Relaxed structures from a DFT study of interstitial N in a stack of amorphous SiO2 between TaN(001) electrodes with 4.0 more O per nm²

They can include metastable forms and reference structures, such as a clean host or a free molecule. Learned potentials proposed many of the starting structures, and made any amorphous part.

A periodic cell (N66O104Si47Ta65), relaxed in r2SCAN:
282
Lattice="11.2093 0 0 0 11.2093 0 0.1542 0.5646 28.8184" pbc="T T T"
N 0.01 0.716 0.049
Ta 10.742 2.883 0.021
Ta 9.878 7.276 0.042
N 0.873 7.585 0.035
N 8.584 2.35 0.076
N 1.679 3.24 0.065
N 5.994 4.17 0.084
N 3.345 5.932 0.09
N 7.686 6.81 0.106
Ta 7.158 8.927 0.097
Ta 9.091 0.222 0.241
Ta 2.225 1.039 0.192
N 10.258 5.039 0.15
N 8.153 4.691 1.613
Ta 5.151 8.571 1.983
Ta 4.152 1.662 2.125
N 6.385 2.033 2.108
N 4.005 3.858 2.097
N 1.087 5.282 2.09
N 5.503 6.354 2.148
Ta 2.569 10.247 2.054
Ta 11.017 0.597 2.244
N 10.763 2.842 2.204
Ta 1.84 3.244 2.238
Ta 3.23 5.902 2.238
N 9.9 7.26 2.189
N 3.011 8.079 2.188
Ta 9.516 9.481 2.156
Ta 6.805 10.925 2.178
N 8.825 0.45 2.319
N 1.955 1.104 2.349
Ta 8.51 2.655 2.321
Ta 6.192 4.246 2.301
Ta 10.137 4.996 2.324
Ta 7.738 6.654 2.324
Ta 0.941 7.476 2.266
N 7.39 8.816 2.267
N 0.498 9.692 2.276
N 4.678 10.729 2.284
N 5.018 8.415 4.226
N 4.404 1.54 4.321
Ta 10.586 2.952 4.337
Ta 3.7 3.64 4.255
Ta 1.295 5.578 4.27
Ta 9.805 7.032 4.284
N 2.525 10.238 4.316
N 6.877 11.166 4.329
N 11.23 0.874 4.396
Ta 6.494 2.174 4.37
N 1.515 3.397 4.442
N 5.779 4.202 4.425
N 3.516 5.85 4.438
Ta 5.69 6.343 4.363
N 0.664 7.71 4.447
N 9.377 9.182 4.372
Ta 9.119 0.157 4.478
N 8.589 2.309 4.475
Ta 8.108 4.622 4.467
Ta 2.881 7.988 4.538
Ta 7.179 8.93 4.497
Ta 0.292 9.879 4.528
Ta 4.714 10.56 4.531
Ta 2.201 1.273 4.575
N 10.353 5.024 4.669
N 7.751 6.796 4.653
Ta 4.096 1.673 6.526
Ta 5.283 8.626 6.474
Ta 6.77 10.944 6.521
N 8.874 0.417 6.572
Ta 11.088 0.573 6.577
N 6.351 1.946 6.558
Ta 8.453 2.569 6.644
Ta 1.774 3.169 6.595
N 3.88 3.826 6.583
Ta 6.142 4.163 6.572
N 8.34 4.674 6.626
N 1.257 5.381 6.65
Ta 3.259 5.958 6.616
Ta 0.974 7.579 6.601
Ta 9.449 9.456 6.585
Ta 2.487 10.08 6.551
N 2.006 0.991 6.714
N 10.736 2.822 6.738
N 5.55 6.353 6.657
N 9.94 7.191 6.677
N 3.175 8.078 6.699
N 7.422 8.81 6.747
N 4.586 10.729 6.711
N 0.381 9.641 6.777
Ta 7.739 6.672 6.896
Ta 10.447 5.002 6.956
Ta 9.043 0.175 8.731
N 4.233 1.652 8.679
N 8.573 2.429 8.741
N 5.158 8.519 8.66
N 2.483 10.174 8.712
N 6.833 11.022 8.678
N 11.16 0.709 8.774
N 1.749 3.286 8.845
N 5.971 4.149 8.763
Ta 8.081 4.628 8.774
N 3.413 5.854 8.751
Ta 9.887 7.061 8.809
N 0.826 7.575 8.825
Ta 2.878 8.044 8.826
N 9.448 9.243 8.77
Ta 2.1 1.15 8.878
Ta 5.665 6.367 8.944
Ta 4.724 10.632 8.854
Ta 10.77 2.984 9.044
Ta 7.255 8.839 8.984
Ta 0.332 9.812 9.015
Ta 6.398 1.918 9.095
Ta 3.92 3.776 9.08
Ta 1.19 5.364 9.083
N 10.191 4.999 9.246
N 7.793 6.783 9.174
O 8.802 11.332 10.599
O 3.184 8.258 10.679
O 4.442 10.76 10.722
O 2.275 0.99 10.753
N 6.219 1.891 10.837
O 5.266 6.683 10.805
O 7.055 9.018 10.841
O 4.174 3.697 10.875
O 0.214 9.69 10.901
O 10.832 2.566 10.966
O 1.492 5.457 11.032
Si 3.481 0.443 11.717
Si 4.259 7.601 11.707
O 9.54 8.033 11.677
O 6.655 3.995 11.76
O 9.188 4.26 11.846
Si 5.315 2.923 11.956
Si 10.524 9.273 12.192
Si 8.491 11.441 12.167
Si 9.92 2.873 12.268
O 4.27 1.633 12.394
O 7.616 6.201 12.409
Si 6.597 9.337 12.377
O 8.747 1.763 12.545
O 5.096 8.738 12.538
Si 2.053 5.688 12.553
O 7.009 10.898 12.605
Si 7.809 4.615 12.655
O 3.304 6.73 12.655
O 9.654 10.485 12.802
O 2.782 10.676 12.817
Si 8.559 7.391 12.863
O 2.631 4.393 13.32
O 5.126 3.63 13.433
O 7.572 8.542 13.399
O 0.164 8.668 13.425
O 0.852 6.174 13.513
O 10.473 3.067 13.8
O 9.561 6.845 13.982
O 8.148 4.204 14.22
Si 11.116 7.248 14.2
Si 3.936 4.259 14.268
Si 2.463 10.728 14.377
O 1.004 11.379 14.867
Si 9.345 3.34 14.971
O 4.545 5.591 15.026
O 2.124 9.339 15.244
O 3.66 11.461 15.206
O 3.566 3.239 15.472
O 8.667 1.988 15.586
O 6.073 2.217 15.809
O 11.193 7.306 15.807
Si 1.053 10.286 16.119
O 10.069 4.046 16.258
Si 7.401 1.641 16.521
Si 4.748 2.837 16.499
Si 4.875 5.699 16.622
O 8.676 7.915 16.742
O 10.878 9.668 16.674
O 7.17 11.25 16.717
Si 3.577 11.443 16.844
O 6.107 6.758 16.881
Si 10.295 8.13 16.887
O 5.269 4.216 17.2
O 2.041 10.997 17.241
O 3.439 6.018 17.329
O 4.076 1.68 17.415
O 4.654 10.376 17.397
Si 7.294 7.629 17.608
Si 10.841 3.713 17.657
O 1.073 4.506 17.658
O 10.942 2.065 17.822
Si 6.202 10.547 17.835
O 7.543 2.293 18.029
O 6.735 9.06 18.081
Si 2.345 5.332 18.311
O 10.676 7.619 18.349
O 1.948 1.928 18.999
O 10.001 4.217 18.968
O 7.707 6.862 18.968
Si 0.476 1.312 19.07
O 1.784 6.597 19.143
O 6.256 11.519 19.14
O 3.151 4.268 19.253
O 0.508 10.919 19.351
Si 7.17 1.625 19.463
Si 0.39 7.249 19.617
Si 2.754 2.887 19.99
O 8.545 1.116 20.165
O 3.974 1.927 20.42
O 11.033 1.82 20.457
O 6.375 2.62 20.509
Si 9.89 4.869 20.456
O 10.851 6.15 20.502
O 0.635 8.567 20.484
Si 7.884 6.805 20.564
O 8.363 5.288 20.832
Si 0.473 10.13 20.787
O 7.692 10.105 21.093
O 1.803 3.309 21.251
O 8.965 7.851 21.273
O 6.647 7.549 21.404
Si 8.811 11.258 21.35
Si 5.164 2.06 21.486
O 10.261 10.548 21.46
Si 0.309 2.799 21.619
O 10.401 3.946 21.677
O 1.713 10.411 21.826
Si 7.717 8.72 21.908
O 5.956 0.869 22.266
O 8.524 0.757 22.795
O 4.28 2.645 22.768
O 0.328 1.968 22.987
Si 2.276 10.261 23.346
Si 7.078 1.059 23.435
O 7.72 9.21 23.444
O 3.504 11.339 23.522
O 2.822 8.805 23.862
Si 3.727 1.689 23.996
O 7.097 2.547 24.097
O 0.994 10.51 24.292
Si 0.766 2.239 24.502
O 6.637 11.28 24.622
O 2.324 1.943 24.734
O 0.783 3.832 24.749
O 8.592 7.532 24.911
Si 8.399 9.128 24.916
O 5.738 4.599 25.025
O 3.953 6.637 24.965
O 5.118 9.065 24.988
O 9.686 10.098 25.04
Si 3.721 8.25 25.102
O 4.774 2.043 25.175
O 10.466 5.752 25.173
Si 6.067 3.023 25.267
O 11.025 1.273 25.419
Si 11.097 10.837 25.4
Si 5.969 10.253 25.66
Si 0.274 4.768 25.932
Si 4.817 5.615 25.899
Si 9.355 6.602 25.943
O 7.376 9.512 26.202
O 3.103 8.521 26.61
O 8.402 5.536 26.702
O 6.672 2.779 26.764
O 1.254 5.695 26.846
O 5.128 11.022 26.772
O 3.98 4.605 26.872
O 5.68 6.607 26.866
O 0.364 10.36 26.857
O 10.8 3.693 26.961
O 10.043 7.639 26.972
Ta 8.237 4.902 28.485
Ta 3.17 8.677 28.518
N 5.274 8.95 28.529
N 2.678 10.716 28.611
N 4.448 2.081 28.69
Ta 6.488 2.555 28.667
Ta 5.785 6.949 28.749
Ta 4.877 11.055 28.719
Ta 3.937 4.268 28.781
Ta 1.367 6.019 28.751
N 9.483 9.911 28.762
Ta 0.476 10.279 28.777
N 7.019 11.703 28.803

A periodic cell (N66O104Si47Ta65), relaxed in r2SCAN:
282
Lattice="11.2093 0 0 0 11.2093 0 0.1542 0.5646 28.8184" pbc="T T T"
Ta 10.739 2.885 0.033
Ta 9.877 7.306 0.041
N 0.865 7.592 0.035
N 6.866 11.142 0.002
N 0.002 0.722 0.052
N 8.573 2.361 0.09
N 1.679 3.249 0.076
N 5.991 4.177 0.086
N 3.325 5.939 0.095
N 7.674 6.819 0.118
Ta 7.162 8.937 0.111
Ta 9.086 0.231 0.243
Ta 2.209 1.038 0.204
N 10.245 5.052 0.153
N 8.141 4.71 1.643
Ta 5.141 8.579 2.018
N 6.379 2.026 2.126
N 3.993 3.889 2.111
N 1.087 5.289 2.093
N 5.475 6.368 2.136
Ta 9.518 9.486 2.14
Ta 2.576 10.263 2.077
Ta 4.135 1.687 2.151
N 10.764 2.858 2.205
Ta 1.847 3.249 2.249
Ta 3.205 5.93 2.242
N 9.87 7.264 2.202
N 2.993 8.097 2.197
Ta 6.767 10.921 2.201
N 8.803 0.455 2.311
Ta 11.006 0.608 2.253
Ta 8.507 2.658 2.325
Ta 6.16 4.245 2.306
Ta 10.142 5.015 2.32
Ta 7.708 6.671 2.335
Ta 0.911 7.494 2.274
N 7.391 8.829 2.267
N 0.503 9.714 2.292
N 4.656 10.755 2.291
N 1.95 1.113 2.361
N 4.374 1.524 4.336
Ta 6.45 2.191 4.339
Ta 10.566 2.971 4.323
Ta 3.73 3.664 4.288
Ta 1.269 5.592 4.274
Ta 5.66 6.336 4.304
Ta 9.773 7.033 4.313
N 4.978 8.403 4.253
N 2.54 10.252 4.343
N 6.882 11.207 4.342
N 11.22 0.905 4.391
N 1.52 3.422 4.443
Ta 8.112 4.637 4.444
N 3.49 5.865 4.441
N 0.625 7.726 4.449
N 9.357 9.201 4.362
Ta 9.107 0.178 4.472
N 8.554 2.373 4.522
Ta 7.145 8.957 4.487
Ta 0.283 9.895 4.541
Ta 4.753 10.55 4.521
Ta 2.179 1.293 4.593
N 5.877 4.243 4.563
Ta 2.846 7.995 4.554
N 10.331 5.029 4.695
N 7.7 6.806 4.664
N 6.321 1.881 6.505
Ta 5.258 8.609 6.484
Ta 6.811 10.971 6.543
N 8.932 0.444 6.574
Ta 11.129 0.612 6.564
Ta 4.11 1.697 6.55
Ta 1.742 3.199 6.608
N 3.818 3.877 6.565
N 8.206 4.64 6.622
Ta 3.227 6.013 6.635
Ta 0.932 7.591 6.605
Ta 9.351 9.457 6.578
Ta 2.361 10.118 6.551
Ta 8.395 2.562 6.727
N 1.211 5.403 6.673
N 5.525 6.358 6.682
N 9.901 7.193 6.678
N 3.127 8.143 6.714
N 7.364 8.781 6.736
N 4.562 10.72 6.662
N 2.03 1.036 6.759
N 10.703 2.835 6.755
Ta 6.012 4.102 6.788
N 0.26 9.647 6.795
Ta 7.727 6.655 6.931
Ta 10.377 5.007 6.971
N 4.205 1.617 8.707
N 5.099 8.55 8.679
N 2.471 10.23 8.714
N 6.795 11.131 8.718
Ta 8.909 0.183 8.758
N 11.094 0.695 8.756
Ta 6.333 2.235 8.841
N 8.59 2.43 8.817
N 1.698 3.283 8.825
N 3.356 5.927 8.751
Ta 9.811 7.074 8.828
N 0.774 7.567 8.821
Ta 2.81 8.11 8.839
N 9.401 9.27 8.763
Ta 4.792 10.631 8.782
Ta 2.002 1.138 8.914
Ta 3.917 3.767 8.895
Ta 8.016 4.597 8.889
N 5.909 4.391 8.984
Ta 5.581 6.463 8.987
Ta 7.236 8.884 8.974
Ta 0.352 9.79 8.988
Ta 10.746 2.996 9.055
Ta 1.127 5.378 9.084
N 7.708 6.793 9.204
N 10.139 5.008 9.278
O 8.781 11.315 10.63
O 3.133 8.362 10.688
O 4.526 10.791 10.689
O 2.276 0.967 10.778
O 3.929 3.635 10.793
O 7.024 9.056 10.834
N 6.483 2.552 10.942
O 5.18 6.744 10.87
O 0.173 9.627 10.878
O 10.964 2.466 10.967
O 1.451 5.522 11.045
O 7.318 3.782 11.16
O 9.501 7.911 11.613
Si 3.497 0.365 11.665
Si 4.182 7.702 11.735
Si 5.007 2.915 11.786
O 9.586 4.264 12.033
Si 10.495 9.154 12.145
Si 8.537 11.398 12.204
Si 10.155 2.762 12.322
O 7.644 5.963 12.35
O 4.316 1.567 12.361
Si 6.589 9.324 12.373
Si 2.04 5.736 12.548
O 8.896 1.714 12.563
Si 8.063 4.417 12.558
O 5.06 8.812 12.564
O 3.185 6.893 12.703
O 7.054 10.867 12.671
Si 8.517 7.238 12.788
O 9.646 10.358 12.802
O 2.829 10.603 12.775
O 5.353 3.925 13.015
O 2.808 4.47 13.203
O 7.512 8.375 13.315
O 0.151 8.52 13.352
O 0.852 6.034 13.613
O 10.649 2.857 13.887
O 9.52 6.734 13.932
O 8.2 3.932 14.128
Si 4.173 4.384 14.056
Si 11.07 7.142 14.186
Si 2.485 10.664 14.327
O 1.03 11.354 14.767
O 4.736 5.649 14.917
Si 9.435 3.154 14.957
O 3.894 3.2 15.112
O 3.689 11.398 15.143
O 2.108 9.31 15.226
O 8.789 1.812 15.618
O 6.224 2.157 15.769
O 11.109 7.3 15.789
Si 1.042 10.304 16.055
O 10.064 3.966 16.229
Si 4.873 2.825 16.332
Si 7.499 1.549 16.546
Si 4.931 5.701 16.545
O 10.857 9.707 16.601
O 8.636 7.993 16.742
O 7.198 11.178 16.772
Si 3.571 11.478 16.776
O 6.119 6.769 16.892
Si 10.26 8.182 16.856
O 5.324 4.204 17.072
O 4.052 1.76 17.234
O 3.446 5.956 17.171
O 2.024 11.052 17.161
O 4.631 10.451 17.428
Si 10.866 3.667 17.618
O 1.089 4.476 17.577
Si 7.284 7.657 17.631
O 11.006 2.026 17.797
Si 6.179 10.548 17.888
O 7.612 2.25 18.031
O 6.653 9.043 18.148
Si 2.352 5.331 18.203
O 10.662 7.727 18.331
O 10.03 4.182 18.923
O 2.022 1.917 18.977
O 1.788 6.635 18.976
O 7.749 6.873 18.961
Si 0.551 1.291 19.051
O 3.157 4.308 19.188
O 6.264 11.541 19.173
O 0.584 10.901 19.347
Si 7.224 1.621 19.483
Si 0.417 7.275 19.541
Si 2.805 2.923 19.945
O 8.596 1.093 20.17
O 11.098 1.818 20.426
O 4.063 2.014 20.364
Si 9.937 4.86 20.4
O 10.895 6.143 20.396
O 6.458 2.638 20.525
O 0.694 8.547 20.469
Si 7.932 6.796 20.558
O 8.414 5.276 20.793
Si 0.526 10.111 20.784
O 7.742 10.082 21.085
O 1.857 3.323 21.214
O 9.01 7.83 21.288
O 6.689 7.533 21.395
Si 8.855 11.237 21.36
Si 5.216 2.081 21.477
O 10.312 10.539 21.451
Si 0.365 2.806 21.585
O 10.464 3.96 21.627
O 1.757 10.393 21.828
Si 7.755 8.702 21.913
O 5.992 0.872 22.246
O 8.549 0.735 22.802
O 4.304 2.63 22.751
O 0.361 1.988 22.958
Si 7.098 1.049 23.436
O 7.737 9.205 23.442
Si 2.302 10.251 23.357
O 3.531 11.329 23.531
O 2.838 8.797 23.878
Si 3.748 1.683 23.987
O 7.114 2.535 24.106
O 1.009 10.507 24.285
Si 0.779 2.247 24.483
O 6.629 11.271 24.612
O 2.339 1.953 24.702
O 0.784 3.835 24.753
O 8.585 7.525 24.915
Si 8.409 9.124 24.921
O 5.752 4.592 25.038
O 3.961 6.631 24.974
O 5.132 9.057 25.004
O 9.701 10.089 25.029
Si 3.734 8.244 25.124
O 4.785 2.043 25.171
O 10.451 5.742 25.183
Si 6.082 3.015 25.278
O 11.035 1.275 25.386
Si 11.108 10.838 25.392
Si 5.976 10.253 25.671
Si 0.265 4.762 25.94
Si 4.825 5.609 25.909
Si 9.346 6.599 25.954
O 7.39 9.52 26.202
O 3.116 8.524 26.628
O 8.391 5.539 26.72
O 6.672 2.767 26.78
O 1.246 5.694 26.849
O 5.139 11.019 26.788
O 3.982 4.603 26.879
O 5.679 6.609 26.875
O 0.367 10.377 26.855
O 10.795 3.687 26.967
O 10.031 7.647 26.972
Ta 8.252 4.916 28.51
Ta 3.173 8.689 28.54
N 5.281 8.951 28.565
N 2.662 10.718 28.648
N 4.439 2.089 28.717
Ta 6.483 2.574 28.689
N 9.458 9.928 28.733
Ta 4.882 11.068 28.743
Ta 3.935 4.28 28.79
Ta 1.352 6.02 28.755
Ta 5.781 6.931 28.763
Ta 0.443 10.273 28.78

A periodic cell (N66O104Si47Ta65), relaxed in r2SCAN:
282
Lattice="11.2093 0 0 0 11.2093 0 0.1542 0.5646 28.8184" pbc="T T T"
N 0.034 0.701 0.001
Ta 10.807 2.902 0.002
Ta 3.782 3.707 0.018
Ta 9.923 7.212 0.025
N 0.902 7.553 0.031
N 8.604 2.344 0.06
N 5.998 4.146 0.093
N 10.307 5.025 0.115
N 3.388 5.915 0.082
N 7.711 6.779 0.095
Ta 7.175 8.903 0.065
Ta 9.112 0.199 0.203
Ta 2.241 0.98 0.156
N 8.216 4.667 1.586
N 1.138 5.279 2.045
Ta 5.165 8.532 1.958
Ta 2.629 10.22 2.032
Ta 4.168 1.657 2.078
N 6.415 2.02 2.128
Ta 9.513 9.47 2.127
Ta 6.876 10.917 2.147
Ta 11.05 0.569 2.192
N 10.791 2.829 2.19
Ta 1.872 3.241 2.18
N 4.059 3.825 2.214
Ta 3.281 5.845 2.239
N 5.538 6.331 2.159
N 9.917 7.252 2.166
N 3.017 8.039 2.167
N 7.396 8.788 2.237
N 0.514 9.666 2.238
N 8.883 0.455 2.288
N 1.995 1.085 2.314
Ta 8.543 2.642 2.292
Ta 6.243 4.229 2.308
Ta 10.2 4.992 2.284
Ta 7.776 6.619 2.315
Ta 0.934 7.452 2.258
N 4.744 10.712 2.258
N 4.332 1.426 4.248
N 4.984 8.507 4.198
N 0.04 0.877 4.335
Ta 10.579 2.954 4.342
Ta 1.335 5.546 4.268
Ta 9.847 7.019 4.258
N 9.373 9.14 4.319
N 2.574 10.183 4.329
N 6.937 11.086 4.286
Ta 9.172 0.113 4.444
N 8.529 2.269 4.422
N 1.595 3.354 4.393
Ta 3.835 3.575 4.373
N 5.951 4.263 4.434
Ta 8.201 4.575 4.397
N 3.542 5.782 4.425
Ta 5.641 6.467 4.422
Ta 6.402 2.065 4.454
N 0.709 7.681 4.458
Ta 2.904 7.931 4.538
Ta 7.189 8.833 4.454
Ta 0.306 9.833 4.479
Ta 4.789 10.583 4.528
Ta 2.187 1.198 4.555
N 10.407 5.027 4.635
N 7.778 6.72 4.652
Ta 0.093 0.58 6.516
Ta 4.414 1.665 6.508
Ta 5.292 8.521 6.477
Ta 9.443 9.361 6.506
Ta 6.794 10.927 6.479
N 9.033 0.322 6.552
Ta 8.665 2.547 6.591
N 10.827 2.736 6.638
Ta 1.728 3.241 6.611
N 3.788 3.836 6.587
Ta 5.944 3.958 6.556
N 8.062 4.589 6.598
N 1.229 5.375 6.631
Ta 3.285 6.018 6.601
Ta 0.994 7.509 6.62
N 3.127 8.215 6.638
Ta 2.348 10.237 6.558
N 6.591 1.875 6.677
N 5.561 6.276 6.691
N 9.95 7.126 6.669
N 7.41 8.819 6.725
N 4.581 10.65 6.686
N 2.261 1.161 6.753
N 0.316 9.581 6.798
Ta 10.311 4.902 6.876
Ta 7.761 6.679 6.9
N 5.139 8.495 8.649
N 6.886 10.961 8.614
N 11.194 0.659 8.744
N 4.35 1.571 8.673
N 8.641 2.394 8.696
N 6.092 4.151 8.732
N 3.376 5.851 8.736
N 9.427 9.245 8.736
N 2.464 10.18 8.724
Ta 9.129 11.364 8.723
N 1.749 3.326 8.84
Ta 3.979 3.631 8.818
Ta 8.275 4.592 8.774
Ta 9.796 7.124 8.776
N 0.805 7.499 8.826
Ta 2.882 8.02 8.757
Ta 4.797 10.682 8.822
Ta 2.032 1.053 8.886
Ta 10.751 2.984 8.955
Ta 5.654 6.374 8.968
Ta 7.255 8.741 8.984
Ta 0.354 9.703 9.12
Ta 6.534 1.897 9.151
N 10.397 5.112 9.208
N 7.751 6.647 9.222
Ta 1.287 5.315 9.349
O 8.859 0.212 10.51
O 4.269 3.583 10.683
O 3.078 8.2 10.651
O 4.472 10.794 10.698
O 2.381 1.116 10.75
N 6.827 1.511 10.844
O 5.167 6.621 10.822
O 6.977 9.03 10.827
O 10.758 2.611 10.913
O 11.193 9.645 10.956
O 1.59 5.301 11.201
Si 3.563 0.503 11.694
O 8.905 4.136 11.749
Si 4.145 7.57 11.688
O 9.323 7.941 11.694
Si 7.969 0.477 11.915
Si 4.907 3.181 12.12
Si 9.819 2.831 12.206
Si 10.095 9.361 12.182
O 4.401 1.67 12.428
O 6.44 3.557 12.431
Si 6.441 9.334 12.357
O 7.404 6.025 12.479
O 4.942 8.731 12.481
O 8.731 1.724 12.637
O 9.069 10.483 12.583
O 6.652 10.902 12.615
O 3.212 6.766 12.725
Si 7.695 4.467 12.807
Si 1.868 5.875 12.754
O 2.812 10.781 12.784
Si 8.317 7.292 12.863
O 4.177 4.226 13.069
O 0.519 6.648 13.075
O 7.327 8.443 13.377
O 10.868 8.966 13.559
O 10.471 3.142 13.691
O 9.324 6.842 14.031
O 2.061 4.95 14.078
Si 10.825 7.443 14.125
O 8.219 4.219 14.332
Si 2.477 10.796 14.337
Si 3.592 4.595 14.491
O 1.045 11.478 14.862
Si 9.45 3.33 14.97
O 2.095 9.387 15.144
O 4.528 5.732 15.195
O 3.7 11.481 15.171
O 3.631 3.305 15.456
O 8.766 1.997 15.624
O 11.146 7.35 15.697
O 6.156 2.302 15.757
Si 1.072 10.338 16.072
O 10.241 4.022 16.223
Si 7.457 1.674 16.505
Si 4.821 2.88 16.468
O 10.921 9.71 16.664
O 7.176 11.291 16.696
Si 4.938 5.749 16.776
O 8.745 7.961 16.809
Si 3.623 11.459 16.807
Si 10.365 8.164 16.869
O 6.189 6.769 17.015
O 5.323 4.227 17.235
O 2.089 11.004 17.201
O 4.146 1.7 17.353
O 4.688 10.387 17.372
O 3.519 6.035 17.524
Si 10.931 3.686 17.659
Si 7.382 7.677 17.689
O 11.031 2.036 17.798
O 1.16 4.488 17.754
Si 6.23 10.575 17.823
O 7.568 2.303 18.029
O 6.785 9.104 18.106
O 10.888 7.614 18.268
Si 2.419 5.293 18.46
O 10.014 4.171 18.928
O 2.016 1.876 19.002
O 7.847 6.945 19.046
Si 0.537 1.271 19.052
O 6.276 11.533 19.134
O 3.237 4.196 19.345
O 1.846 6.515 19.341
O 0.56 10.88 19.344
Si 7.197 1.628 19.463
Si 0.432 7.228 19.634
Si 2.812 2.798 20.033
O 8.559 1.099 20.177
O 4.019 1.813 20.437
O 11.06 1.8 20.414
Si 9.882 4.832 20.411
O 10.758 6.167 20.426
O 6.399 2.612 20.517
O 0.62 8.54 20.52
Si 7.936 6.783 20.643
O 8.356 5.233 20.827
Si 0.504 10.112 20.792
O 7.744 10.059 21.103
O 1.849 3.206 21.289
O 6.662 7.535 21.422
O 8.989 7.79 21.443
Si 8.836 11.236 21.359
Si 5.209 2.011 21.493
O 10.299 10.555 21.459
Si 0.324 2.756 21.599
O 10.457 3.942 21.625
O 1.756 10.39 21.814
Si 7.722 8.699 21.965
O 6.002 0.822 22.265
O 8.552 0.725 22.81
O 4.324 2.616 22.757
O 0.268 1.927 22.967
Si 2.305 10.232 23.34
Si 7.105 1.032 23.449
O 7.682 9.222 23.488
O 3.532 11.31 23.525
O 2.846 8.779 23.861
Si 3.74 1.668 23.978
O 7.101 2.528 24.089
O 1.002 10.48 24.261
Si 0.751 2.209 24.468
O 6.65 11.276 24.648
O 2.316 1.931 24.665
O 0.758 3.802 24.704
O 8.576 7.518 24.914
Si 8.396 9.114 24.942
O 5.743 4.579 25.013
O 3.964 6.606 24.97
O 5.138 9.036 24.995
O 9.694 10.07 25.046
O 10.466 5.742 25.136
Si 3.739 8.217 25.105
O 4.766 2.029 25.17
Si 6.063 3.004 25.255
O 11.04 1.238 25.408
Si 11.114 10.804 25.378
Si 5.971 10.236 25.666
Si 0.26 4.739 25.891
Si 4.816 5.574 25.911
Si 9.36 6.579 25.925
O 7.381 9.505 26.234
O 3.113 8.49 26.607
O 6.676 2.753 26.748
O 8.414 5.509 26.682
O 1.27 5.665 26.787
O 0.4 10.319 26.828
O 5.112 11.008 26.758
O 10.784 3.684 26.929
O 3.997 4.568 26.883
O 5.698 6.577 26.86
O 10.06 7.615 26.948
Ta 8.206 4.88 28.463
Ta 3.184 8.635 28.519
N 5.288 8.926 28.507
Ta 6.516 2.534 28.646
N 2.702 10.676 28.582
N 4.468 2.046 28.672
Ta 1.416 5.956 28.679
Ta 5.805 6.923 28.737
Ta 0.525 10.288 28.739
Ta 4.896 11.039 28.707
N 1.849 3.756 28.806
N 9.537 9.864 28.757
N 7.044 11.678 28.77
